Relaxed structures: F-43m BN(110) on F-43m GaP(110)

9 cells of BN(110) on 4 of GaP(110), with [1-1-4] along [1-10]; the film is strained by +0.3% and +0.3% in the plane and +0.1% along its normal. The learned potential PET-MAD placed the film on the substrate, for up to three pairs of terminations. DFT then relaxed up to 6 Å on each side of the interface, with the rest of the substrate held and the rest of the film rigid, and the same atoms of each slab alone.

The interface (99 B, 40 Ga, 99 N and 40 P atoms), relaxed in r2SCAN+rVV10:
278
Lattice="7.6854 0 0 0 10.8689 0 0 0 46.08" pbc="T T F"
P 3.837 1.202 7.076
P 7.679 1.202 7.076
P 3.837 6.637 7.076
P 7.679 6.637 7.076
Ga 1.916 2.338 7.676
Ga 5.758 2.338 7.676
Ga 1.916 7.773 7.676
Ga 5.758 7.773 7.676
Ga -0.001 0.001 9.126
Ga 3.842 0.001 9.126
Ga -0.001 5.435 9.126
Ga 3.842 5.435 9.126
P 1.919 4.078 9.212
P 5.762 4.078 9.212
P 1.919 9.512 9.212
P 5.762 9.512 9.212
P -0.001 1.336 11.103
P 3.842 1.336 11.103
Ga 1.922 2.704 11.14
Ga 5.765 2.704 11.14
P -0.001 6.77 11.103
P 3.842 6.77 11.103
Ga 1.922 8.138 11.14
Ga 5.765 8.138 11.14
Ga 0 0 13.039
Ga 3.843 0 13.039
P 1.921 4.076 13.039
P 5.764 4.076 13.039
Ga 0 5.434 13.039
Ga 3.843 5.434 13.039
P 1.921 9.51 13.039
P 5.764 9.51 13.039
P 0 1.359 14.96
P 3.843 1.359 14.96
Ga 1.921 2.717 14.96
Ga 5.764 2.717 14.96
P 0 6.793 14.96
P 3.843 6.793 14.96
Ga 1.921 8.152 14.96
Ga 5.764 8.152 14.96
Ga 0 0 16.882
Ga 3.843 0 16.882
P 1.921 4.076 16.882
P 5.764 4.076 16.882
Ga 0 5.434 16.882
Ga 3.843 5.434 16.882
P 1.921 9.51 16.882
P 5.764 9.51 16.882
P 0 1.359 18.803
P 3.843 1.359 18.803
Ga 1.921 2.717 18.803
Ga 5.764 2.717 18.803
P 0 6.793 18.803
P 3.843 6.793 18.803
Ga 1.921 8.152 18.803
Ga 5.764 8.152 18.803
P 1.928 4.099 20.719
P 5.751 4.072 20.691
Ga 7.66 5.42 20.688
Ga 3.836 5.459 20.714
Ga 0.042 10.845 20.713
Ga 3.834 10.825 20.725
P 1.919 9.464 20.773
P 5.784 9.528 20.763
Ga 5.84 2.584 22.494
P 0.134 1.316 22.625
P 3.885 1.319 22.626
Ga 1.993 2.697 22.609
P 7.573 6.801 22.585
P 3.836 6.922 22.588
Ga 1.824 8.096 22.731
Ga 5.773 8.235 22.749
Ga 7.492 5.193 24.235
Ga 3.755 5.393 24.293
P 5.664 3.896 24.355
P 1.866 4.208 24.366
Ga 3.96 0.362 24.735
Ga 0.206 0.426 24.822
P 1.185 8.854 24.91
P 5.026 9.121 24.857
B 6.334 0.578 26.223
N 5.07 1.494 26.198
B 5.346 3.047 26.215
N 3.506 6.421 26.163
B 3.789 7.952 26.218
N 2.46 8.888 26.235
B 1.187 4.165 26.296
N 0.019 5.2 26.288
N 5.962 9.851 26.26
B 2.841 10.424 26.289
N 1.585 0.409 26.381
N 0.778 2.723 26.354
N 4.173 3.989 26.411
N 6.781 7.508 26.38
B 7.205 8.918 26.377
B 0.21 6.616 26.534
B 1.843 1.819 26.589
B 4.478 5.395 26.586
B 4.225 1.229 27.508
N 2.932 2.142 27.55
B 7.561 2.42 27.53
N 6.321 3.341 27.507
N 2.073 4.561 27.544
B 6.754 4.826 27.519
B 2.493 6.051 27.514
N 1.266 6.99 27.522
B 0.736 0.028 27.595
N 7.145 0.897 27.571
B 3.323 3.648 27.575
N 5.496 5.754 27.581
B 5.886 7.257 27.558
N 4.604 8.184 27.552
B 1.65 8.508 27.561
N 0.367 9.371 27.585
B 5.039 9.661 27.562
N 3.778 10.606 27.555
B 6.313 0.627 28.833
N 5.044 1.536 28.829
B 5.47 3.041 28.821
B 1.201 4.245 28.831
N 7.612 5.152 28.829
N 3.343 6.357 28.819
B 3.763 7.869 28.83
N 2.498 8.783 28.835
N 5.895 9.979 28.834
B 2.92 10.299 28.836
N 1.626 0.326 28.859
B 2.044 1.834 28.869
N 0.763 2.735 28.85
N 4.186 3.942 28.871
B 4.614 5.436 28.878
B 0.344 6.658 28.861
N 6.752 7.568 28.861
B 7.175 9.073 28.855
B 0.776 0.021 30.115
N 7.181 0.927 30.115
B 4.192 1.229 30.115
N 2.911 2.135 30.115
B 7.608 2.437 30.115
N 6.327 3.342 30.115
B 3.338 3.644 30.115
N 2.057 4.55 30.115
B 6.754 4.852 30.115
N 5.473 5.758 30.115
B 2.484 6.06 30.115
N 1.203 6.965 30.115
B 5.9 7.267 30.115
N 4.619 8.173 30.115
B 1.63 8.475 30.115
N 0.349 9.381 30.115
B 5.046 9.683 30.115
N 3.765 10.588 30.115
N 1.63 0.323 31.392
B 6.327 0.625 31.392
N 5.046 1.531 31.392
B 2.057 1.833 31.392
N 0.776 2.739 31.392
B 5.473 3.041 31.392
N 4.192 3.946 31.392
B 1.203 4.248 31.392
N 7.608 5.154 31.392
B 4.619 5.456 31.392
N 3.338 6.362 31.392
B 0.349 6.664 31.392
N 6.754 7.569 31.392
B 3.765 7.871 31.392
N 2.484 8.777 31.392
B 7.181 9.079 31.392
N 5.9 9.985 31.392
B 2.911 10.287 31.392
B 0.776 0.021 32.67
N 7.181 0.927 32.67
B 4.192 1.229 32.67
N 2.911 2.135 32.67
B 7.608 2.437 32.67
N 6.327 3.342 32.67
B 3.338 3.644 32.67
N 2.057 4.55 32.67
B 6.754 4.852 32.67
N 5.473 5.758 32.67
B 2.484 6.06 32.67
N 1.203 6.965 32.67
B 5.9 7.267 32.67
N 4.619 8.173 32.67
B 1.63 8.475 32.67
N 0.349 9.381 32.67
B 5.046 9.683 32.67
N 3.765 10.588 32.67
N 1.63 0.323 33.948
B 6.327 0.625 33.948
N 5.046 1.531 33.948
B 2.057 1.833 33.948
N 0.776 2.739 33.948
B 5.473 3.041 33.948
N 4.192 3.946 33.948
B 1.203 4.248 33.948
N 7.608 5.154 33.948
B 4.619 5.456 33.948
N 3.338 6.362 33.948
B 0.349 6.664 33.948
N 6.754 7.569 33.948
B 3.765 7.871 33.948
N 2.484 8.777 33.948
B 7.181 9.079 33.948
N 5.9 9.985 33.948
B 2.911 10.287 33.948
B 0.776 0.021 35.225
N 7.181 0.927 35.225
B 4.192 1.229 35.225
N 2.911 2.135 35.225
B 7.608 2.437 35.225
N 6.327 3.342 35.225
B 3.338 3.644 35.225
N 2.057 4.55 35.225
B 6.754 4.852 35.225
N 5.473 5.758 35.225
B 2.484 6.06 35.225
N 1.203 6.965 35.225
B 5.9 7.267 35.225
N 4.619 8.173 35.225
B 1.63 8.475 35.225
N 0.349 9.381 35.225
B 5.046 9.683 35.225
N 3.765 10.588 35.225
N 1.629 0.323 36.493
B 6.322 0.623 36.476
N 5.044 1.53 36.493
B 2.053 1.831 36.476
N 0.774 2.738 36.493
B 5.468 3.038 36.476
N 4.19 3.946 36.493
B 1.199 4.246 36.476
N 7.606 5.153 36.493
B 4.614 5.454 36.476
N 3.336 6.361 36.493
B 0.345 6.661 36.476
N 6.752 7.569 36.493
B 3.76 7.869 36.476
N 2.482 8.776 36.493
B 7.176 9.077 36.476
N 5.898 9.984 36.493
B 2.907 10.284 36.476
B 0.771 0.019 37.818
N 7.201 0.934 37.801
B 4.187 1.227 37.818
N 2.931 2.141 37.801
B 7.603 2.434 37.818
N 6.347 3.349 37.801
B 3.333 3.642 37.818
N 2.077 4.556 37.801
B 6.749 4.849 37.818
N 5.493 5.764 37.801
B 2.479 6.057 37.818
N 1.223 6.972 37.801
B 5.895 7.265 37.818
N 4.639 8.18 37.801
B 1.625 8.473 37.818
N 0.369 9.387 37.801
B 5.041 9.68 37.818
N 3.785 10.595 37.801
B 6.146 0.56 38.819
B 1.876 1.768 38.819
B 5.292 2.975 38.819
B 1.022 4.183 38.819
B 4.438 5.391 38.819
B 0.168 6.598 38.819
B 3.584 7.806 38.819
B 7 9.014 38.819
B 2.73 10.221 38.819
N 1.685 0.341 39.037
N 5.101 1.549 39.037
N 0.832 2.756 39.037
N 4.247 3.964 39.037
N 7.663 5.172 39.037
N 3.393 6.379 39.037
N 6.809 7.587 39.037
N 2.539 8.795 39.037
N 5.955 10.002 39.037

The strained slab of F-43m BN(110) alone (99 B and 99 N atoms), relaxed in r2SCAN+rVV10:
198
Lattice="7.6854 0 0 0 10.8689 0 0 0 25.92" pbc="T T F"
N 1.696 0.346 6.586
N 5.114 1.555 6.589
N 0.842 2.762 6.585
N 4.257 3.969 6.585
N 7.674 5.178 6.585
N 3.405 6.386 6.587
N 6.821 7.591 6.588
N 2.55 8.8 6.585
N 5.966 10.007 6.587
B 6.165 0.566 6.798
B 1.891 1.774 6.799
B 5.31 2.984 6.798
B 1.04 4.19 6.796
B 4.454 5.397 6.798
B 0.189 6.606 6.796
B 3.603 7.815 6.795
B 7.018 9.02 6.798
B 2.748 10.229 6.795
B 0.781 0.025 7.8
N 7.209 0.937 7.825
B 4.194 1.232 7.8
N 2.939 2.147 7.822
B 7.612 2.437 7.798
N 6.357 3.352 7.824
B 3.342 3.646 7.799
N 2.087 4.561 7.822
B 6.757 4.853 7.797
N 5.501 5.768 7.823
B 2.488 6.061 7.799
N 1.233 6.977 7.824
B 5.903 7.268 7.801
N 4.648 8.182 7.823
B 1.633 8.478 7.798
N 0.379 9.394 7.823
B 5.048 9.684 7.798
N 3.793 10.6 7.822
N 1.64 0.327 9.137
B 6.329 0.627 9.145
N 5.054 1.538 9.136
B 2.062 1.835 9.143
N 0.784 2.74 9.135
B 5.476 3.045 9.143
N 4.199 3.952 9.136
B 1.207 4.249 9.143
N 7.615 5.157 9.134
B 4.622 5.46 9.144
N 3.345 6.367 9.136
B 0.354 6.665 9.143
N 6.763 7.572 9.137
B 3.769 7.874 9.144
N 2.492 8.78 9.136
B 7.186 9.079 9.143
N 5.909 9.985 9.134
B 2.916 10.288 9.143
B 0.787 0.027 10.404
N 7.192 0.933 10.404
B 4.203 1.235 10.404
N 2.922 2.14 10.404
B 7.619 2.442 10.404
N 6.338 3.348 10.404
B 3.349 3.65 10.404
N 2.068 4.556 10.404
B 6.765 4.857 10.404
N 5.484 5.763 10.404
B 2.495 6.065 10.404
N 1.214 6.971 10.404
B 5.911 7.273 10.404
N 4.63 8.179 10.404
B 1.641 8.48 10.404
N 0.36 9.386 10.404
B 5.057 9.688 10.404
N 3.776 10.594 10.404
N 1.641 0.329 11.681
B 6.338 0.631 11.681
N 5.057 1.536 11.681
B 2.068 1.838 11.681
N 0.787 2.744 11.681
B 5.484 3.046 11.681
N 4.203 3.952 11.681
B 1.214 4.254 11.681
N 7.619 5.16 11.681
B 4.63 5.461 11.681
N 3.349 6.367 11.681
B 0.36 6.669 11.681
N 6.765 7.575 11.681
B 3.776 7.877 11.681
N 2.495 8.782 11.681
B 7.192 9.084 11.681
N 5.911 9.99 11.681
B 2.922 10.292 11.681
B 0.787 0.027 12.959
N 7.192 0.933 12.959
B 4.203 1.235 12.959
N 2.922 2.14 12.959
B 7.619 2.442 12.959
N 6.338 3.348 12.959
B 3.349 3.65 12.959
N 2.068 4.556 12.959
B 6.765 4.857 12.959
N 5.484 5.763 12.959
B 2.495 6.065 12.959
N 1.214 6.971 12.959
B 5.911 7.273 12.959
N 4.63 8.179 12.959
B 1.641 8.48 12.959
N 0.36 9.386 12.959
B 5.057 9.688 12.959
N 3.776 10.594 12.959
N 1.641 0.329 14.237
B 6.338 0.631 14.237
N 5.057 1.536 14.237
B 2.068 1.838 14.237
N 0.787 2.744 14.237
B 5.484 3.046 14.237
N 4.203 3.952 14.237
B 1.214 4.254 14.237
N 7.619 5.16 14.237
B 4.63 5.461 14.237
N 3.349 6.367 14.237
B 0.36 6.669 14.237
N 6.765 7.575 14.237
B 3.776 7.877 14.237
N 2.495 8.782 14.237
B 7.192 9.084 14.237
N 5.911 9.99 14.237
B 2.922 10.292 14.237
B 0.787 0.027 15.514
N 7.192 0.933 15.514
B 4.203 1.235 15.514
N 2.922 2.14 15.514
B 7.619 2.442 15.514
N 6.338 3.348 15.514
B 3.349 3.65 15.514
N 2.068 4.556 15.514
B 6.765 4.857 15.514
N 5.484 5.763 15.514
B 2.495 6.065 15.514
N 1.214 6.971 15.514
B 5.911 7.273 15.514
N 4.63 8.179 15.514
B 1.641 8.48 15.514
N 0.36 9.386 15.514
B 5.057 9.688 15.514
N 3.776 10.594 15.514
N 1.639 0.328 16.782
B 6.333 0.629 16.765
N 5.055 1.536 16.782
B 2.063 1.836 16.765
N 0.785 2.743 16.782
B 5.479 3.044 16.765
N 4.201 3.951 16.782
B 1.21 4.252 16.765
N 7.617 5.159 16.782
B 4.625 5.459 16.765
N 3.347 6.366 16.782
B 0.356 6.667 16.765
N 6.763 7.574 16.782
B 3.771 7.875 16.765
N 2.493 8.782 16.782
B 7.187 9.082 16.765
N 5.909 9.989 16.782
B 2.917 10.29 16.765
B 0.782 0.024 18.107
N 7.212 0.939 18.09
B 4.198 1.232 18.107
N 2.942 2.147 18.09
B 7.614 2.44 18.107
N 6.358 3.354 18.09
B 3.344 3.647 18.107
N 2.088 4.562 18.09
B 6.76 4.855 18.107
N 5.504 5.77 18.09
B 2.49 6.063 18.107
N 1.234 6.977 18.09
B 5.906 7.27 18.107
N 4.65 8.185 18.09
B 1.636 8.478 18.107
N 0.38 9.393 18.09
B 5.052 9.686 18.107
N 3.796 10.6 18.09
B 6.157 0.566 19.108
B 1.887 1.773 19.108
B 5.303 2.981 19.108
B 1.033 4.188 19.108
B 4.449 5.396 19.108
B 0.179 6.604 19.108
B 3.595 7.811 19.108
B 7.01 9.019 19.108
B 2.741 10.227 19.108
N 1.696 0.347 19.326
N 5.112 1.554 19.326
N 0.842 2.762 19.326
N 4.258 3.97 19.326
N 7.674 5.177 19.326
N 3.404 6.385 19.326
N 6.82 7.593 19.326
N 2.55 8.8 19.326
N 5.966 10.008 19.326
